Relaxed structures: Pnma LaLuO3(001) on R-3m Cs2O(10-14)

2 cells of LaLuO3(001) on 3 of Cs2O(10-14), with [010] along [20-2-1]; the film is strained by +4.6% and −3.3% in the plane and −0.6% along its normal. The learned potential PET-MAD placed the film on the substrate, for up to three pairs of terminations. DFT then relaxed up to 6 Å on each side of the interface, with the rest of the substrate held and the rest of the film rigid, and the same atoms of each slab alone.

The interface (42 Cs, 28 La, 28 Lu and 105 O atoms), relaxed in r2SCAN+rVV10:
203
Lattice="0 8.0178 0 -12.464 0 0 0 0 53.76" pbc="T T F"
Cs -10.406 0.737 7.279
Cs -6.251 0.737 7.279
Cs -2.096 0.737 7.279
Cs -10.395 4.386 7.586
Cs -6.24 4.386 7.586
Cs -2.086 4.386 7.586
O -8.333 2.345 7.954
O -4.178 2.345 7.954
O -0.023 2.345 7.954
O -10.39 5.192 10.303
O -6.236 5.192 10.303
O -2.081 5.192 10.303
Cs -8.314 7.126 10.376
Cs -4.16 7.126 10.376
Cs -0.005 7.126 10.376
Cs -12.462 3.229 10.537
Cs -8.308 3.229 10.537
Cs -4.153 3.229 10.537
Cs -10.387 5.491 13.196
Cs -6.232 5.491 13.196
Cs -2.077 5.491 13.196
O -8.309 7.424 13.249
O -4.155 7.424 13.249
O 0 7.424 13.249
Cs -10.387 1.339 13.303
Cs -6.232 1.339 13.303
Cs -2.077 1.339 13.303
O -10.387 1.559 16.132
O -6.232 1.559 16.132
O -2.077 1.559 16.132
Cs -8.309 7.644 16.079
Cs -4.155 7.644 16.079
Cs 0 7.644 16.079
Cs -8.309 3.492 16.186
Cs -4.155 3.492 16.186
Cs 0 3.492 16.186
Cs -10.387 1.779 18.962
Cs -6.232 1.779 18.962
Cs -2.077 1.779 18.962
O -8.309 3.712 19.015
O -4.155 3.712 19.015
O 0 3.712 19.015
Cs -10.387 5.645 19.069
Cs -6.232 5.645 19.069
Cs -2.077 5.645 19.069
Cs -4.152 7.756 21.59
Cs -12.394 3.995 21.869
Cs -8.364 3.987 21.884
Cs -4.127 3.969 21.901
O -6.356 5.844 21.909
O -1.877 5.904 21.895
O -10.394 6.128 21.928
Cs -0.022 7.811 21.921
Cs -8.184 7.715 22.265
O -4.059 0.654 23.986
Cs -2.159 6.462 24.792
Cs -6.012 2.398 25.088
Cs -5.67 6.626 25.116
Cs -2.217 2.154 25.284
Cs -10.689 7.368 25.343
Cs -10.554 3.378 25.426
O -0.627 0.253 26.703
O -6.961 0.377 26.839
O -9.944 1.255 27.43
O -9.901 5.529 27.393
O -3.587 5.563 27.489
O -3.61 1.161 27.569
O -12.037 3.382 27.623
O -5.524 3.325 27.804
Lu -11.97 1.303 28.269
La -2.283 7.438 28.343
La -8.522 7.525 28.317
Lu -5.644 1.244 28.351
Lu -11.781 5.299 28.534
La -2.963 3.316 28.621
Lu -5.499 5.298 28.556
La -9.147 3.28 28.704
O -12.141 7.306 29.158
O -5.942 7.277 29.207
O -7.593 1.733 29.562
O -1.347 1.758 29.559
O -7.504 4.815 29.566
O -1.269 4.849 29.596
O -10.685 1.812 30.177
O -10.639 4.769 30.191
O -4.407 4.788 30.241
O -4.488 1.763 30.266
O -9.145 7.337 30.632
O -2.893 7.334 30.651
La -12.291 3.251 31.226
La -6.058 3.252 31.228
Lu -2.573 1.312 31.338
Lu -8.742 5.366 31.334
Lu -2.505 5.351 31.342
Lu -8.805 1.296 31.358
La -11.563 7.362 31.381
La -5.304 7.359 31.416
O -8.496 3.327 31.985
O -2.24 3.325 32.014
O -6.899 0.877 32.43
O -0.647 0.883 32.415
O -6.908 5.831 32.446
O -0.666 5.838 32.448
O -10.005 0.855 33.109
O -3.773 0.855 33.109
O -10.006 5.804 33.107
O -3.774 5.804 33.107
O -11.572 3.328 33.494
O -5.34 3.328 33.494
La -8.421 7.339 34.125
La -2.189 7.339 34.125
Lu -11.91 1.323 34.197
Lu -5.678 1.323 34.197
Lu -11.91 5.335 34.197
Lu -5.678 5.335 34.197
La -9.172 3.327 34.274
La -2.94 3.327 34.274
O -12.25 7.337 34.904
O -6.018 7.337 34.904
O -7.581 1.795 35.291
O -1.349 1.795 35.291
O -7.583 4.863 35.291
O -1.351 4.863 35.291
O -10.697 1.793 35.975
O -4.465 1.793 35.975
O -10.696 4.862 35.973
O -4.464 4.862 35.973
O -9.132 7.338 36.364
O -2.9 7.338 36.364
La -12.283 3.327 36.995
La -6.051 3.327 36.995
Lu -8.793 1.325 37.069
Lu -2.561 1.325 37.069
Lu -8.793 5.334 37.069
Lu -2.561 5.334 37.069
La -11.534 7.339 37.139
La -5.302 7.339 37.139
O -8.454 3.329 37.775
O -2.222 3.329 37.775
O -6.887 0.855 38.16
O -0.655 0.855 38.16
O -6.889 5.804 38.16
O -0.657 5.804 38.16
O -10.006 5.804 38.848
O -3.774 5.804 38.848
O -10.005 0.855 38.85
O -3.773 0.855 38.85
O -11.572 3.328 39.236
O -5.34 3.328 39.236
Lu -11.91 1.323 39.939
Lu -5.678 1.323 39.939
Lu -11.91 5.335 39.938
Lu -5.678 5.335 39.938
La -8.421 7.339 39.867
La -2.189 7.339 39.867
La -9.172 3.327 40.015
La -2.94 3.327 40.015
O -12.25 7.337 40.645
O -6.018 7.337 40.645
O -7.581 1.795 41.033
O -1.349 1.795 41.033
O -7.583 4.863 41.032
O -1.351 4.863 41.032
O -10.666 1.835 41.698
O -4.434 1.835 41.698
O -10.666 4.824 41.698
O -4.434 4.824 41.698
O -9.125 7.339 42.093
O -2.893 7.339 42.093
La -12.274 3.329 42.723
La -6.042 3.329 42.723
Lu -8.807 1.312 42.836
Lu -2.575 1.312 42.836
Lu -8.806 5.348 42.836
Lu -2.574 5.348 42.836
La -11.496 7.336 42.914
La -5.264 7.336 42.914
O -8.449 3.329 43.531
O -2.217 3.329 43.531
O -6.782 0.999 43.729
O -0.55 0.999 43.729
O -6.781 5.656 43.729
O -0.549 5.656 43.729
O -10.097 0.827 44.592
O -3.865 0.827 44.592
O -10.097 5.83 44.59
O -3.865 5.83 44.59
O -11.54 3.327 45.375
O -5.308 3.327 45.375
Lu -12.2 1.302 45.624
Lu -5.968 1.302 45.624
Lu -12.201 5.355 45.625
Lu -5.969 5.355 45.625
La -9.125 3.33 45.73
La -2.893 3.33 45.73
La -8.675 7.339 45.928
La -2.443 7.339 45.928
O -12.303 7.337 46.23
O -6.071 7.337 46.23
O -7.939 1.508 46.455
O -1.707 1.508 46.455
O -7.941 5.147 46.454
O -1.709 5.147 46.454

The strained slab of Pnma LaLuO3(001) alone (28 La, 28 Lu and 84 O atoms), relaxed in r2SCAN+rVV10:
140
Lattice="0 8.0178 0 -12.464 0 0 0 0 32" pbc="T T F"
O -9.555 1.249 6.645
O -3.322 1.249 6.645
O -9.555 5.396 6.644
O -3.323 5.396 6.644
O -12.191 3.323 6.684
O -5.959 3.323 6.684
La -8.311 3.323 7.051
La -2.079 3.323 7.051
Lu -11.527 1.397 7.406
Lu -5.295 1.397 7.406
Lu -11.527 5.249 7.406
Lu -5.296 5.249 7.406
La -8.41 7.332 7.356
La -2.178 7.332 7.356
O -12.136 7.332 7.513
O -5.904 7.332 7.513
O -7.396 1.701 8.552
O -1.164 1.7 8.552
O -7.396 4.945 8.551
O -1.164 4.946 8.551
O -10.794 1.66 9.315
O -4.563 1.66 9.315
O -10.794 4.985 9.314
O -4.562 4.985 9.314
O -9.133 7.332 9.521
O -2.901 7.332 9.521
Lu -8.804 1.331 10.239
Lu -2.572 1.331 10.239
La -12.3 3.323 10.205
La -6.068 3.323 10.205
Lu -8.804 5.314 10.239
Lu -2.572 5.314 10.239
La -11.599 7.331 10.309
La -5.367 7.331 10.309
O -8.475 3.323 10.934
O -2.243 3.323 10.934
O -6.917 0.814 11.379
O -0.685 0.814 11.379
O -6.916 5.831 11.378
O -0.684 5.831 11.378
O -9.999 0.849 12.042
O -3.767 0.849 12.042
O -10 5.798 12.039
O -3.768 5.798 12.039
O -11.566 3.322 12.427
O -5.334 3.322 12.427
Lu -11.904 1.317 13.13
Lu -5.673 1.317 13.13
Lu -11.904 5.328 13.129
Lu -5.672 5.328 13.129
La -8.415 7.332 13.058
La -2.183 7.332 13.058
La -9.166 3.321 13.206
La -2.934 3.321 13.206
O -12.245 7.331 13.836
O -6.013 7.331 13.836
O -7.575 1.789 14.224
O -1.343 1.789 14.224
O -7.577 4.856 14.223
O -1.345 4.856 14.223
O -10.691 1.787 14.908
O -4.459 1.787 14.908
O -10.69 4.855 14.906
O -4.458 4.855 14.906
O -9.127 7.332 15.296
O -2.895 7.332 15.296
La -12.278 3.321 15.927
La -6.046 3.321 15.927
Lu -8.788 1.319 16.002
Lu -2.556 1.319 16.002
Lu -8.788 5.328 16.002
Lu -2.556 5.328 16.002
La -11.528 7.332 16.071
La -5.296 7.332 16.071
O -8.449 3.322 16.708
O -2.217 3.322 16.708
O -6.882 0.849 17.092
O -0.65 0.849 17.092
O -6.883 5.798 17.092
O -0.651 5.798 17.092
O -9.999 0.849 17.783
O -3.767 0.849 17.783
O -10 5.798 17.781
O -3.768 5.798 17.781
O -11.566 3.322 18.168
O -5.334 3.322 18.168
La -8.415 7.332 18.799
La -2.183 7.332 18.799
Lu -11.904 1.317 18.871
Lu -5.673 1.317 18.871
La -9.166 3.321 18.948
La -2.934 3.321 18.948
Lu -11.904 5.328 18.871
Lu -5.672 5.328 18.871
O -12.245 7.331 19.577
O -6.013 7.331 19.577
O -7.575 1.789 19.965
O -1.343 1.789 19.965
O -7.577 4.856 19.965
O -1.345 4.856 19.965
O -10.661 1.829 20.63
O -4.428 1.829 20.63
O -10.661 4.817 20.63
O -4.429 4.817 20.63
O -9.12 7.333 21.026
O -2.888 7.333 21.026
La -12.268 3.323 21.655
La -6.036 3.323 21.655
Lu -8.802 1.305 21.768
Lu -2.57 1.305 21.768
Lu -8.801 5.342 21.768
Lu -2.569 5.342 21.768
La -11.491 7.33 21.847
La -5.258 7.33 21.847
O -8.444 3.323 22.463
O -2.212 3.323 22.463
O -6.777 0.993 22.662
O -0.545 0.993 22.662
O -6.776 5.65 22.661
O -0.543 5.65 22.661
O -10.091 0.821 23.525
O -3.859 0.821 23.525
O -10.092 5.823 23.522
O -3.86 5.823 23.522
O -11.534 3.321 24.308
O -5.302 3.321 24.308
Lu -12.195 1.296 24.556
Lu -5.963 1.296 24.556
Lu -12.195 5.348 24.557
Lu -5.963 5.348 24.557
La -9.119 3.323 24.662
La -2.887 3.323 24.662
La -8.67 7.333 24.861
La -2.438 7.333 24.861
O -12.298 7.33 25.162
O -6.066 7.33 25.162
O -7.934 1.502 25.387
O -1.702 1.502 25.387
O -7.936 5.141 25.386
O -1.704 5.141 25.386
